Relaxed structures from a DFT study of the reaction H* + H* → H2(g) (recombinative desorption) at neighbouring atoms of two dimers in one row (Si-H and Si-H) on otherwise clean Si(001)-2×1, with one C atom in the nearest like top site that isn't bonded to the site

They can include metastable forms and reference structures, such as a clean host or a free molecule. Learned potentials proposed many of the starting structures, and made any amorphous part.

A slab (CH34Si111), relaxed in r2SCAN+rVV10 with the first 64 atoms held:
146
Lattice="15.3748 0 0 0 15.3748 0 0 0 22.5" pbc="T T F"
H 1.922 0.789 6
H 5.766 0.789 6
H 9.609 0.789 6
H 13.453 0.789 6
H 1.922 3.055 6
H 5.766 3.055 6
H 9.609 3.055 6
H 13.453 3.055 6
H 1.922 4.633 6
H 5.766 4.633 6
H 9.609 4.633 6
H 13.453 4.633 6
H 1.922 6.899 6
H 5.766 6.899 6
H 9.609 6.899 6
H 13.453 6.899 6
H 1.922 8.476 6
H 5.766 8.476 6
H 9.609 8.476 6
H 13.453 8.476 6
H 1.922 10.742 6
H 5.766 10.742 6
H 9.609 10.742 6
H 13.453 10.742 6
H 1.922 12.32 6
H 5.766 12.32 6
H 9.609 12.32 6
H 13.453 12.32 6
H 1.922 14.586 6
H 5.766 14.586 6
H 9.609 14.586 6
H 13.453 14.586 6
Si 1.922 1.922 6.968
Si 5.766 1.922 6.968
Si 9.609 1.922 6.968
Si 13.453 1.922 6.968
Si 1.922 5.766 6.968
Si 5.766 5.766 6.968
Si 9.609 5.766 6.968
Si 13.453 5.766 6.968
Si 1.922 9.609 6.968
Si 5.766 9.609 6.968
Si 9.609 9.609 6.968
Si 13.453 9.609 6.968
Si 1.922 13.453 6.968
Si 5.766 13.453 6.968
Si 9.609 13.453 6.968
Si 13.453 13.453 6.968
Si 0 1.922 8.327
Si 3.844 1.922 8.327
Si 7.687 1.922 8.327
Si 11.531 1.922 8.327
Si 0 5.766 8.327
Si 3.844 5.766 8.327
Si 7.687 5.766 8.327
Si 11.531 5.766 8.327
Si 0 9.609 8.327
Si 3.844 9.609 8.327
Si 7.687 9.609 8.327
Si 11.531 9.609 8.327
Si 0 13.453 8.327
Si 3.844 13.453 8.327
Si 7.687 13.453 8.327
Si 11.531 13.453 8.327
Si 3.91 0.009 9.685
Si 15.355 0.005 9.687
Si 3.852 3.844 9.681
Si 7.628 3.844 9.677
Si 11.548 3.84 9.677
Si 15.305 3.843 9.684
Si 3.917 7.68 9.688
Si 7.671 7.699 9.69
Si 11.598 7.695 9.684
Si 15.36 7.683 9.689
Si 3.867 11.531 9.687
Si 7.632 11.529 9.686
Si 11.546 11.529 9.691
Si 15.313 11.53 9.68
Si 7.655 15.37 9.674
Si 11.598 15.37 9.678
Si 1.952 0.005 10.94
Si 1.885 3.845 10.942
Si 9.586 3.847 10.928
Si 1.959 7.681 10.941
Si 9.645 7.744 10.942
Si 1.895 11.53 10.937
Si 9.627 15.328 10.907
Si 9.58 11.509 10.961
Si 13.477 0.015 11.148
Si 13.416 3.843 11.144
Si 5.731 3.857 11.124
Si 13.481 7.669 11.149
Si 5.748 11.525 11.146
Si 13.428 11.524 11.141
Si 5.798 0.034 11.152
Si 5.803 7.663 11.159
Si 9.622 1.869 12.199
Si 9.607 5.805 12.198
Si 1.921 1.924 12.271
Si 1.923 5.763 12.277
Si 1.925 9.607 12.262
Si 9.595 9.633 12.339
Si 9.609 13.434 12.257
Si 1.922 13.454 12.259
Si 5.764 9.592 12.549
Si 13.466 9.595 12.543
Si 5.744 13.473 12.526
Si 13.466 13.458 12.534
Si 13.426 1.936 12.574
Si 5.788 1.975 12.569
Si 5.814 5.729 12.582
Si 13.423 5.747 12.572
Si 3.742 1.832 13.803
Si 11.361 1.809 13.801
Si 0.098 2.033 13.808
Si 7.858 2.233 13.78
Si 7.904 5.562 13.774
Si 0.095 5.653 13.808
Si 3.756 5.865 13.801
Si 11.356 5.877 13.782
Si 11.472 9.436 13.838
Si 3.738 9.496 13.798
Si 7.771 9.51 13.82
Si 0.115 9.709 13.797
Si 0.112 13.348 13.797
Si 7.772 13.495 13.756
Si 3.731 13.569 13.799
Si 11.435 13.564 13.769
C 8.55 3.872 14.321
Si 10.353 3.854 14.404
Si 0.991 0.006 14.534
Si 2.845 3.853 14.543
Si 0.99 7.677 14.538
Si 2.859 11.53 14.527
Si 10.726 11.491 14.528
Si 8.693 0.16 14.577
Si 8.38 11.519 14.944
Si 8.46 7.553 15.027
Si 3.218 0.01 15.257
Si 0.622 3.844 15.27
Si 10.878 7.644 15.284
Si 3.217 7.681 15.254
Si 0.634 11.529 15.251
Si 10.914 15.363 15.261
H 7.812 7.576 16.373
H 8.059 11.581 16.399

A slab (CH32Si111), relaxed in r2SCAN+rVV10 with the first 64 atoms held:
144
Lattice="15.3748 0 0 0 15.3748 0 0 0 22.5" pbc="T T F"
H 1.922 0.789 6
H 5.766 0.789 6
H 9.609 0.789 6
H 13.453 0.789 6
H 1.922 3.055 6
H 5.766 3.055 6
H 9.609 3.055 6
H 13.453 3.055 6
H 1.922 4.633 6
H 5.766 4.633 6
H 9.609 4.633 6
H 13.453 4.633 6
H 1.922 6.899 6
H 5.766 6.899 6
H 9.609 6.899 6
H 13.453 6.899 6
H 1.922 8.476 6
H 5.766 8.476 6
H 9.609 8.476 6
H 13.453 8.476 6
H 1.922 10.742 6
H 5.766 10.742 6
H 9.609 10.742 6
H 13.453 10.742 6
H 1.922 12.32 6
H 5.766 12.32 6
H 9.609 12.32 6
H 13.453 12.32 6
H 1.922 14.586 6
H 5.766 14.586 6
H 9.609 14.586 6
H 13.453 14.586 6
Si 1.922 1.922 6.968
Si 5.766 1.922 6.968
Si 9.609 1.922 6.968
Si 13.453 1.922 6.968
Si 1.922 5.766 6.968
Si 5.766 5.766 6.968
Si 9.609 5.766 6.968
Si 13.453 5.766 6.968
Si 1.922 9.609 6.968
Si 5.766 9.609 6.968
Si 9.609 9.609 6.968
Si 13.453 9.609 6.968
Si 1.922 13.453 6.968
Si 5.766 13.453 6.968
Si 9.609 13.453 6.968
Si 13.453 13.453 6.968
Si 0 1.922 8.327
Si 3.844 1.922 8.327
Si 7.687 1.922 8.327
Si 11.531 1.922 8.327
Si 0 5.766 8.327
Si 3.844 5.766 8.327
Si 7.687 5.766 8.327
Si 11.531 5.766 8.327
Si 0 9.609 8.327
Si 3.844 9.609 8.327
Si 7.687 9.609 8.327
Si 11.531 9.609 8.327
Si 0 13.453 8.327
Si 3.844 13.453 8.327
Si 7.687 13.453 8.327
Si 11.531 13.453 8.327
Si 3.91 0.008 9.687
Si 7.657 -0.001 9.671
Si 15.352 0.004 9.693
Si 3.852 3.843 9.679
Si 7.629 3.843 9.675
Si 11.551 3.839 9.672
Si 15.311 3.841 9.68
Si 3.913 7.681 9.69
Si 7.658 7.691 9.677
Si 11.586 7.692 9.684
Si 15.352 7.685 9.692
Si 3.87 11.532 9.691
Si 7.646 11.53 9.695
Si 11.545 11.53 9.693
Si 15.313 11.533 9.683
Si 11.6 15.372 9.675
Si 1.953 0.003 10.942
Si 1.887 3.843 10.941
Si 9.589 3.831 10.921
Si 1.952 7.684 10.942
Si 9.619 7.737 10.924
Si 1.895 11.532 10.94
Si 9.63 15.323 10.896
Si 9.593 11.522 10.983
Si 5.732 3.848 11.122
Si 13.424 3.833 11.133
Si 13.428 11.539 11.145
Si 5.801 0.029 11.153
Si 13.471 0.008 11.159
Si 5.801 7.666 11.161
Si 13.468 7.682 11.154
Si 5.755 11.533 11.15
Si 9.624 1.86 12.193
Si 9.599 5.8 12.179
Si 1.921 1.923 12.272
Si 1.925 5.763 12.272
Si 1.924 9.609 12.265
Si 9.603 9.606 12.318
Si 1.923 13.455 12.267
Si 9.637 13.456 12.274
Si 5.757 13.476 12.541
Si 13.428 1.937 12.575
Si 5.79 1.967 12.57
Si 5.796 5.723 12.575
Si 13.457 5.74 12.55
Si 5.757 9.6 12.553
Si 13.466 9.613 12.552
Si 13.443 13.46 12.567
Si 11.385 5.792 13.734
Si 3.744 1.829 13.806
Si 11.364 1.798 13.806
Si 0.1 2.032 13.81
Si 7.861 2.206 13.781
Si 7.885 5.508 13.754
Si 0.107 5.647 13.812
Si 3.748 5.864 13.804
Si 3.733 9.499 13.802
Si 7.772 9.562 13.817
Si 11.443 9.607 13.804
Si 0.116 9.717 13.804
Si 0.107 13.35 13.802
Si 7.794 13.517 13.767
Si 3.737 13.571 13.805
Si 11.41 13.573 13.815
C 8.542 3.85 14.335
Si 10.339 3.814 14.415
Si 0.993 0.004 14.537
Si 2.842 3.847 14.544
Si 0.99 7.681 14.536
Si 2.863 11.536 14.537
Si 8.729 0.162 14.592
Si 10.768 11.576 14.843
Si 8.428 7.548 14.871
Si 10.743 7.68 14.929
Si 8.456 11.552 14.899
Si 3.219 0.011 15.263
Si 10.949 0.011 15.299
Si 0.621 3.838 15.28
Si 3.215 7.681 15.26
Si 0.64 11.536 15.255

A slab (CH36Si111), relaxed in r2SCAN+rVV10 with the first 64 atoms held:
148
Lattice="15.3748 0 0 0 15.3748 0 0 0 22.5" pbc="T T F"
H 1.922 0.789 6
H 5.766 0.789 6
H 9.609 0.789 6
H 13.453 0.789 6
H 1.922 3.055 6
H 5.766 3.055 6
H 9.609 3.055 6
H 13.453 3.055 6
H 1.922 4.633 6
H 5.766 4.633 6
H 9.609 4.633 6
H 13.453 4.633 6
H 1.922 6.899 6
H 5.766 6.899 6
H 9.609 6.899 6
H 13.453 6.899 6
H 1.922 8.476 6
H 5.766 8.476 6
H 9.609 8.476 6
H 13.453 8.476 6
H 1.922 10.742 6
H 5.766 10.742 6
H 9.609 10.742 6
H 13.453 10.742 6
H 1.922 12.32 6
H 5.766 12.32 6
H 9.609 12.32 6
H 13.453 12.32 6
H 1.922 14.586 6
H 5.766 14.586 6
H 9.609 14.586 6
H 13.453 14.586 6
Si 1.922 1.922 6.968
Si 5.766 1.922 6.968
Si 9.609 1.922 6.968
Si 13.453 1.922 6.968
Si 1.922 5.766 6.968
Si 5.766 5.766 6.968
Si 9.609 5.766 6.968
Si 13.453 5.766 6.968
Si 1.922 9.609 6.968
Si 5.766 9.609 6.968
Si 9.609 9.609 6.968
Si 13.453 9.609 6.968
Si 1.922 13.453 6.968
Si 5.766 13.453 6.968
Si 9.609 13.453 6.968
Si 13.453 13.453 6.968
Si 0 1.922 8.327
Si 3.844 1.922 8.327
Si 7.687 1.922 8.327
Si 11.531 1.922 8.327
Si 0 5.766 8.327
Si 3.844 5.766 8.327
Si 7.687 5.766 8.327
Si 11.531 5.766 8.327
Si 0 9.609 8.327
Si 3.844 9.609 8.327
Si 7.687 9.609 8.327
Si 11.531 9.609 8.327
Si 0 13.453 8.327
Si 3.844 13.453 8.327
Si 7.687 13.453 8.327
Si 11.531 13.453 8.327
Si 3.912 0.008 9.689
Si 15.35 0.003 9.694
Si 3.856 3.844 9.68
Si 7.633 3.845 9.679
Si 11.551 3.841 9.675
Si 15.313 3.842 9.681
Si 3.912 7.681 9.688
Si 7.654 7.691 9.674
Si 11.591 7.692 9.679
Si 15.354 7.685 9.691
Si 3.867 11.531 9.689
Si 7.638 11.529 9.689
Si 11.549 11.53 9.69
Si 15.313 11.532 9.681
Si 7.66 15.372 9.677
Si 11.595 15.37 9.682
Si 1.952 0.003 10.942
Si 1.89 3.843 10.942
Si 9.593 3.843 10.932
Si 1.953 7.685 10.941
Si 9.621 7.736 10.91
Si 1.894 11.533 10.939
Si 9.628 15.318 10.918
Si 9.588 11.517 10.964
Si 13.424 3.834 11.135
Si 5.735 3.851 11.126
Si 5.752 11.531 11.146
Si 13.43 11.537 11.141
Si 5.804 0.028 11.158
Si 13.469 0.005 11.162
Si 5.8 7.667 11.158
Si 13.469 7.684 11.15
Si 9.624 1.869 12.203
Si 9.598 5.813 12.187
Si 1.923 1.923 12.272
Si 1.929 5.764 12.271
Si 1.921 9.61 12.265
Si 9.601 9.604 12.285
Si 9.631 13.436 12.275
Si 1.919 13.454 12.267
Si 13.453 5.745 12.548
Si 5.768 9.599 12.546
Si 13.45 9.612 12.548
Si 5.761 13.47 12.54
Si 13.43 1.936 12.576
Si 5.794 1.971 12.574
Si 5.808 5.729 12.577
Si 13.438 13.454 12.566
Si 11.382 5.812 13.738
Si 3.746 1.83 13.806
Si 11.365 1.805 13.808
Si 0.102 2.03 13.81
Si 7.867 2.217 13.787
Si 7.896 5.551 13.772
Si 0.107 5.653 13.806
Si 3.754 5.865 13.802
Si 3.739 9.502 13.795
Si 7.796 9.556 13.793
Si 11.411 9.612 13.781
Si 0.105 9.719 13.799
Si 0.103 13.347 13.803
Si 7.797 13.479 13.773
Si 11.399 13.51 13.814
Si 3.737 13.568 13.8
C 8.551 3.87 14.333
Si 10.346 3.828 14.421
Si 0.989 0.002 14.54
Si 2.85 3.85 14.546
Si 0.988 7.687 14.532
Si 2.858 11.534 14.53
Si 8.717 0.145 14.583
Si 8.383 7.57 14.997
Si 10.78 7.696 15.004
Si 8.421 11.525 14.995
Si 10.826 11.547 14.991
Si 3.214 7.686 15.249
Si 10.931 15.359 15.25
Si 3.217 0.008 15.256
Si 0.627 3.843 15.27
Si 0.636 11.532 15.258
H 7.867 7.608 16.397
H 11.348 7.65 16.383
H 7.876 11.548 16.383
H 11.341 11.525 16.391

A slab (CH34Si111), relaxed in r2SCAN+rVV10 with the first 64 atoms held:
146
Lattice="15.3748 0 0 0 15.3748 0 0 0 22.5" pbc="T T F"
H 1.922 0.789 6
H 5.766 0.789 6
H 9.609 0.789 6
H 13.453 0.789 6
H 1.922 3.055 6
H 5.766 3.055 6
H 9.609 3.055 6
H 13.453 3.055 6
H 1.922 4.633 6
H 5.766 4.633 6
H 9.609 4.633 6
H 13.453 4.633 6
H 1.922 6.899 6
H 5.766 6.899 6
H 9.609 6.899 6
H 13.453 6.899 6
H 1.922 8.476 6
H 5.766 8.476 6
H 9.609 8.476 6
H 13.453 8.476 6
H 1.922 10.742 6
H 5.766 10.742 6
H 9.609 10.742 6
H 13.453 10.742 6
H 1.922 12.32 6
H 5.766 12.32 6
H 9.609 12.32 6
H 13.453 12.32 6
H 1.922 14.586 6
H 5.766 14.586 6
H 9.609 14.586 6
H 13.453 14.586 6
Si 1.922 1.922 6.968
Si 5.766 1.922 6.968
Si 9.609 1.922 6.968
Si 13.453 1.922 6.968
Si 1.922 5.766 6.968
Si 5.766 5.766 6.968
Si 9.609 5.766 6.968
Si 13.453 5.766 6.968
Si 1.922 9.609 6.968
Si 5.766 9.609 6.968
Si 9.609 9.609 6.968
Si 13.453 9.609 6.968
Si 1.922 13.453 6.968
Si 5.766 13.453 6.968
Si 9.609 13.453 6.968
Si 13.453 13.453 6.968
Si 0 1.922 8.327
Si 3.844 1.922 8.327
Si 7.687 1.922 8.327
Si 11.531 1.922 8.327
Si 0 5.766 8.327
Si 3.844 5.766 8.327
Si 7.687 5.766 8.327
Si 11.531 5.766 8.327
Si 0 9.609 8.327
Si 3.844 9.609 8.327
Si 7.687 9.609 8.327
Si 11.531 9.609 8.327
Si 0 13.453 8.327
Si 3.844 13.453 8.327
Si 7.687 13.453 8.327
Si 11.531 13.453 8.327
Si 3.911 0.009 9.688
Si 15.351 0.004 9.693
Si 3.854 3.843 9.679
Si 7.629 3.845 9.677
Si 11.549 3.841 9.675
Si 15.312 3.842 9.68
Si 3.913 7.681 9.688
Si 7.657 7.692 9.677
Si 11.59 7.693 9.681
Si 15.355 7.685 9.69
Si 3.869 11.531 9.688
Si 7.643 11.528 9.693
Si 11.548 11.529 9.692
Si 15.316 11.532 9.681
Si 7.659 15.372 9.676
Si 11.594 15.37 9.682
Si 1.952 0.004 10.942
Si 1.888 3.843 10.941
Si 9.588 3.838 10.929
Si 1.954 7.684 10.941
Si 9.624 7.734 10.918
Si 1.896 11.532 10.938
Si 9.626 15.316 10.916
Si 9.594 11.513 10.976
Si 13.424 3.835 11.133
Si 5.732 3.851 11.123
Si 13.472 7.683 11.149
Si 5.753 11.532 11.146
Si 13.432 11.539 11.14
Si 5.802 0.03 11.155
Si 13.47 0.008 11.159
Si 5.799 7.666 11.157
Si 9.62 1.866 12.2
Si 9.59 5.807 12.187
Si 1.922 1.924 12.272
Si 1.926 5.763 12.271
Si 1.925 9.609 12.264
Si 9.599 9.599 12.307
Si 9.631 13.436 12.281
Si 1.922 13.454 12.266
Si 13.457 5.745 12.546
Si 5.765 9.599 12.545
Si 13.467 9.613 12.543
Si 5.76 13.474 12.537
Si 13.43 1.938 12.575
Si 5.792 1.971 12.572
Si 5.803 5.727 12.574
Si 13.445 13.457 12.563
Si 11.387 5.812 13.734
Si 3.745 1.83 13.806
Si 11.363 1.812 13.802
Si 0.101 2.033 13.81
Si 7.863 2.219 13.785
Si 7.888 5.546 13.77
Si 0.108 5.651 13.808
Si 3.751 5.864 13.801
Si 3.74 9.5 13.797
Si 7.784 9.556 13.801
Si 11.442 9.618 13.791
Si 0.114 9.72 13.801
Si 0.108 13.348 13.801
Si 7.792 13.486 13.772
Si 11.412 13.535 13.811
Si 3.739 13.57 13.8
C 8.545 3.869 14.333
Si 10.342 3.833 14.414
Si 0.99 0.005 14.538
Si 2.846 3.849 14.545
Si 0.989 7.685 14.533
Si 2.863 11.535 14.531
Si 8.713 0.151 14.581
Si 10.805 11.561 14.917
Si 8.37 7.563 14.994
Si 10.759 7.695 14.951
Si 8.415 11.53 14.99
Si 3.218 0.009 15.259
Si 10.928 0 15.253
Si 0.623 3.842 15.276
Si 3.214 7.684 15.251
Si 0.641 11.535 15.259
H 7.862 7.594 16.397
H 7.885 11.559 16.383
